Relaxed structures from a DFT study of SO2 adsorbed on fluorinated monoclinic HfO2(-111), with 18.3 F per nm²

They can include metastable forms and reference structures, such as a clean host or a free molecule. Learned potentials proposed many of the starting structures, and made any amorphous part.

A slab (F48Hf36O50S), relaxed in r2SCAN+rVV10 with the first 48 atoms held:
135
Lattice="11.8704 0 0 -4.9449 11.0328 0 0 0 28" pbc="T T F"
F 9.338 1.95 5.002
F 3.736 5.632 5
F -1.868 9.308 5
F 6.496 1.331 5.55
F 0.893 5.012 5.549
F 7.156 8.689 5.55
F 2.478 2.905 5.79
F 8.741 6.584 5.793
F 3.136 10.257 5.793
F -0.059 2.375 5.91
F 6.208 6.051 5.912
F 0.603 9.726 5.913
F 7.902 3.656 6.112
F 2.297 7.333 6.113
F -3.308 11.009 6.113
F 10.588 0.273 6.436
F 4.982 3.952 6.436
F -0.624 7.63 6.437
O 4.238 0.622 6.831
Hf 9.644 2.478 6.787
O -1.368 4.301 6.831
Hf 4.039 6.155 6.787
O 4.898 7.978 6.832
Hf -1.566 9.832 6.787
Hf 6.326 0.195 7.047
Hf 0.721 3.875 7.045
Hf 6.986 7.552 7.046
Hf 3.796 2.488 7.232
Hf -1.809 6.166 7.234
Hf 4.457 9.844 7.234
F 8.348 0.873 7.5
F 2.743 4.551 7.499
F -2.862 8.229 7.502
Hf 0.484 0.349 7.714
Hf 6.749 4.027 7.713
Hf 1.143 7.705 7.713
F 1.806 2.053 7.871
O 5.873 2.157 7.941
F 8.072 5.729 7.873
O 0.267 5.835 7.941
F 2.467 9.407 7.875
O 6.533 9.512 7.942
O -0.677 2.062 8.205
O 5.588 5.74 8.205
O -0.017 9.419 8.206
O 8.494 3.226 8.455
O 2.889 6.904 8.455
O -2.716 10.583 8.455
O 3.814 2.917 9.164
O -1.793 6.589 9.186
O 4.472 10.264 9.175
O 6.603 0.202 9.482
O 0.992 3.884 9.482
O 7.274 7.567 9.509
O 0.217 0.246 9.818
O 6.477 3.931 9.817
O 0.867 7.606 9.82
Hf 5.509 1.971 10.086
Hf -0.107 5.655 10.117
Hf 6.148 9.338 10.113
O 4.203 0.423 10.253
Hf -0.295 2.311 10.285
O -1.394 4.095 10.283
Hf 5.981 6.001 10.303
O 4.865 7.778 10.264
Hf 0.372 9.671 10.296
O 9.626 1.684 10.505
Hf 8.526 3.462 10.508
O 4.038 5.364 10.546
Hf 2.925 7.147 10.514
O -1.582 9.04 10.54
Hf -2.671 10.832 10.493
Hf 8.363 0.127 10.732
Hf 2.747 3.809 10.703
Hf -2.841 7.464 10.744
O 1.759 1.852 10.979
O 8.034 5.523 10.991
O 2.426 9.204 10.979
O 7.238 1.897 11.336
O 1.649 5.581 11.332
O -3.963 9.259 11.373
O 4.425 2.847 11.626
O -1.18 6.518 11.698
O 5.117 10.242 11.66
O -0.288 2.495 12.343
O 0.412 9.972 12.332
O 6.042 6.316 12.351
O 2.594 0.03 12.603
O 8.878 3.672 12.585
O 3.283 7.394 12.617
O 2.37 3.609 12.834
F 6.397 3.761 12.913
O -3.226 7.276 12.919
F 0.818 7.435 12.919
O 3.017 10.983 12.862
Hf 1.469 1.768 13.071
Hf 7.752 5.417 13.074
Hf 2.135 9.127 13.063
F 0.156 0.018 13.184
F 5.481 1.239 13.316
F -0.05 4.846 13.31
F 6.147 8.687 13.434
Hf 4.422 3.281 13.566
Hf -3.573 9.275 13.576
Hf 7.512 1.945 13.726
Hf 1.983 5.579 13.735
Hf -1.099 6.951 13.686
Hf 5.037 10.663 13.675
O -1.541 8.854 13.793
O 4.083 5.172 13.866
O 9.565 1.533 13.96
Hf -1.412 3.313 14.023
Hf 4.878 7.023 14.058
Hf -0.738 10.691 14.053
F -2.303 5.381 14.26
F 3.238 1.794 14.362
F 3.837 9.146 14.382
F 0.358 2.217 14.689
F 6.659 5.862 14.701
F 0.967 9.456 14.679
F 8.231 3.465 14.88
F -2.813 10.666 14.913
F 5.74 2.894 15.011
F 0.407 6.439 14.965
F 2.83 6.988 14.953
F 7.343 0.789 15.222
F 1.953 4.375 15.214
F 7.845 8.399 15.23
F 5.945 10.49 15.347
F 4.549 0.149 15.839
F -1.162 3.824 15.834
O -1.721 7.275 15.914
F 5.203 7.49 15.858
S -2.787 6.997 16.881
O -2.729 7.763 18.08

A slab (F48Hf36O50S), relaxed in r2SCAN+rVV10 with the first 48 atoms held:
135
Lattice="11.8704 0 0 -4.9449 11.0328 0 0 0 28" pbc="T T F"
F 9.338 1.95 5.002
F 3.736 5.632 5
F -1.868 9.308 5
F 6.496 1.331 5.55
F 0.893 5.012 5.549
F 7.156 8.689 5.55
F 2.478 2.905 5.79
F 8.741 6.584 5.793
F 3.136 10.257 5.793
F -0.059 2.375 5.91
F 6.208 6.051 5.912
F 0.603 9.726 5.913
F 7.902 3.656 6.112
F 2.297 7.333 6.113
F -3.308 11.009 6.113
F 10.588 0.273 6.436
F 4.982 3.952 6.436
F -0.624 7.63 6.437
O 4.238 0.622 6.831
Hf 9.644 2.478 6.787
O -1.368 4.301 6.831
Hf 4.039 6.155 6.787
O 4.898 7.978 6.832
Hf -1.566 9.832 6.787
Hf 6.326 0.195 7.047
Hf 0.721 3.875 7.045
Hf 6.986 7.552 7.046
Hf 3.796 2.488 7.232
Hf -1.809 6.166 7.234
Hf 4.457 9.844 7.234
F 8.348 0.873 7.5
F 2.743 4.551 7.499
F -2.862 8.229 7.502
Hf 0.484 0.349 7.714
Hf 6.749 4.027 7.713
Hf 1.143 7.705 7.713
F 1.806 2.053 7.871
O 5.873 2.157 7.941
F 8.072 5.729 7.873
O 0.267 5.835 7.941
F 2.467 9.407 7.875
O 6.533 9.512 7.942
O -0.677 2.062 8.205
O 5.588 5.74 8.205
O -0.017 9.419 8.206
O 8.494 3.226 8.455
O 2.889 6.904 8.455
O -2.716 10.583 8.455
O 3.812 2.909 9.174
O -1.791 6.595 9.166
O 4.472 10.266 9.185
O 6.614 0.211 9.508
O 0.998 3.88 9.481
O 7.258 7.561 9.482
O 0.208 0.251 9.82
O 6.482 3.923 9.817
O 0.872 7.609 9.817
Hf 5.488 1.982 10.112
Hf -0.096 5.648 10.086
Hf 6.16 9.332 10.114
O 4.205 0.423 10.262
Hf -0.289 2.316 10.294
O -1.402 4.1 10.252
Hf 5.97 5.989 10.286
O 4.873 7.774 10.282
Hf 0.377 9.678 10.307
O 9.627 1.683 10.54
Hf 8.538 3.474 10.493
O 4.021 5.363 10.508
Hf 2.92 7.143 10.509
O -1.567 9.041 10.548
Hf -2.678 10.824 10.515
Hf 8.366 0.108 10.743
Hf 2.758 3.806 10.729
Hf -2.859 7.486 10.704
O 1.766 1.85 10.978
O 8.024 5.528 10.979
O 2.428 9.2 10.997
O 1.633 5.577 11.336
O -3.955 9.258 11.332
O 7.246 1.903 11.372
O -1.181 6.522 11.626
O 4.455 2.885 11.66
O 5.089 10.198 11.692
O -0.25 2.615 12.331
O 5.977 6.173 12.344
O 0.44 9.999 12.35
O 2.624 0.042 12.616
O 8.863 3.708 12.602
O 3.275 7.354 12.586
O -3.237 7.284 12.835
F 0.161 0.08 12.916
O 2.357 3.631 12.86
F 0.791 7.439 12.909
O 3.042 10.952 12.915
Hf 1.478 1.774 13.061
Hf 7.734 5.442 13.072
Hf 2.146 9.095 13.089
F 6.421 3.694 13.175
F -0.123 4.915 13.316
F 6.215 8.525 13.306
F 5.487 1.332 13.438
Hf 7.631 1.915 13.584
Hf -1.183 6.96 13.565
Hf 4.377 3.311 13.672
Hf 1.907 5.625 13.726
Hf -3.624 9.258 13.731
Hf 5.165 10.63 13.671
O 9.669 1.498 13.799
O -1.53 8.851 13.862
Hf -1.4 3.335 14.045
O 3.959 5.212 13.964
Hf 4.854 6.993 14.023
Hf -0.728 10.7 14.06
F 3.97 9.069 14.266
F 3.176 1.797 14.382
F -2.364 5.47 14.363
F 0.31 2.104 14.677
F 6.625 5.888 14.69
F 1.018 9.527 14.694
F 8.385 3.315 14.912
F 2.623 7.15 14.872
F 0.133 6.572 15.009
F 6.663 10.122 14.963
F -2.78 10.668 14.952
F 7.205 1.023 15.228
F 1.735 4.47 15.223
F 8.209 8.058 15.216
F 5.295 3.134 15.341
F -1.075 3.802 15.845
F 5.115 7.498 15.834
F 4.537 0.15 15.857
O 4.56 10.989 15.947
O 2.779 9.595 16.935
S 3.633 10.731 17.045

A slab (F48Hf36O50S), relaxed in r2SCAN+rVV10 with the first 48 atoms held:
135
Lattice="11.8704 0 0 -4.9449 11.0328 0 0 0 28" pbc="T T F"
F 9.338 1.95 5.002
F 3.736 5.632 5
F -1.868 9.308 5
F 6.496 1.331 5.55
F 0.893 5.012 5.549
F 7.156 8.689 5.55
F 2.478 2.905 5.79
F 8.741 6.584 5.793
F 3.136 10.257 5.793
F -0.059 2.375 5.91
F 6.208 6.051 5.912
F 0.603 9.726 5.913
F 7.902 3.656 6.112
F 2.297 7.333 6.113
F -3.308 11.009 6.113
F 10.588 0.273 6.436
F 4.982 3.952 6.436
F -0.624 7.63 6.437
O 4.238 0.622 6.831
Hf 9.644 2.478 6.787
O -1.368 4.301 6.831
Hf 4.039 6.155 6.787
O 4.898 7.978 6.832
Hf -1.566 9.832 6.787
Hf 6.326 0.195 7.047
Hf 0.721 3.875 7.045
Hf 6.986 7.552 7.046
Hf 3.796 2.488 7.232
Hf -1.809 6.166 7.234
Hf 4.457 9.844 7.234
F 8.348 0.873 7.5
F 2.743 4.551 7.499
F -2.862 8.229 7.502
Hf 0.484 0.349 7.714
Hf 6.749 4.027 7.713
Hf 1.143 7.705 7.713
F 1.806 2.053 7.871
O 5.873 2.157 7.941
F 8.072 5.729 7.873
O 0.267 5.835 7.941
F 2.467 9.407 7.875
O 6.533 9.512 7.942
O -0.677 2.062 8.205
O 5.588 5.74 8.205
O -0.017 9.419 8.206
O 8.494 3.226 8.455
O 2.889 6.904 8.455
O -2.716 10.583 8.455
O 3.81 2.914 9.17
O -1.795 6.59 9.173
O 4.472 10.269 9.171
O 6.602 0.204 9.478
O 0.995 3.879 9.479
O 7.262 7.555 9.48
O 0.211 0.251 9.816
O 6.478 3.929 9.815
O 0.871 7.606 9.815
Hf 5.502 1.973 10.087
Hf -0.101 5.65 10.09
Hf 6.165 9.326 10.089
O 4.211 0.419 10.262
Hf -0.291 2.31 10.3
O -1.394 4.097 10.273
Hf 5.973 5.988 10.298
O 4.872 7.774 10.267
Hf 0.366 9.667 10.296
O 9.63 1.684 10.536
Hf 8.53 3.471 10.512
O 4.026 5.361 10.535
Hf 2.925 7.146 10.512
O -1.579 9.039 10.535
Hf -2.68 10.826 10.514
Hf 8.343 0.131 10.713
Hf 2.736 3.807 10.718
Hf -2.868 7.486 10.718
O 1.76 1.85 10.99
O 8.028 5.527 10.991
O 2.417 9.208 10.986
O 7.243 1.904 11.334
O 1.639 5.58 11.332
O -3.965 9.258 11.332
O 4.432 2.864 11.637
O -1.174 6.543 11.641
O 5.09 10.216 11.637
O -0.262 2.547 12.355
O 6.002 6.224 12.353
O 0.392 9.91 12.353
O 2.671 0.054 12.599
O 8.91 3.716 12.608
O 3.316 7.409 12.6
F 0.171 0.047 12.932
O 2.364 3.617 12.86
F 6.433 3.726 12.947
O -3.239 7.297 12.861
F 0.831 7.408 12.937
O 3.027 10.977 12.855
Hf 1.493 1.748 13.093
Hf 7.756 5.433 13.089
Hf 2.155 9.111 13.081
F 5.498 1.22 13.319
F -0.11 4.891 13.312
F 6.155 8.568 13.31
Hf 4.439 3.289 13.573
Hf -1.161 6.968 13.576
Hf 5.105 10.64 13.572
Hf 7.527 1.907 13.743
Hf 1.908 5.574 13.771
Hf -3.698 9.252 13.773
O 9.607 1.474 13.97
Hf -1.408 3.299 14.037
O 3.997 5.156 13.968
Hf 4.852 6.979 14.035
O -1.606 8.838 13.971
Hf -0.742 10.655 14.036
F 3.253 1.829 14.38
F -2.349 5.502 14.372
F 3.91 9.187 14.375
F 0.335 2.123 14.694
F 6.601 5.803 14.692
F 0.997 9.475 14.678
F 8.307 3.389 14.905
F 2.706 7.071 14.9
F -2.924 10.771 14.881
F 5.749 2.873 15.026
F 0.172 6.537 15.009
F 6.433 10.212 15.008
F 7.339 0.768 15.246
F 1.749 4.425 15.259
F 8.015 8.105 15.26
F -1.097 3.828 15.818
F 5.169 7.51 15.814
O 4.482 0.124 15.902
S 5.021 0.31 17.388
F 1.006 10.008 17.387
O 3.935 0.006 18.27
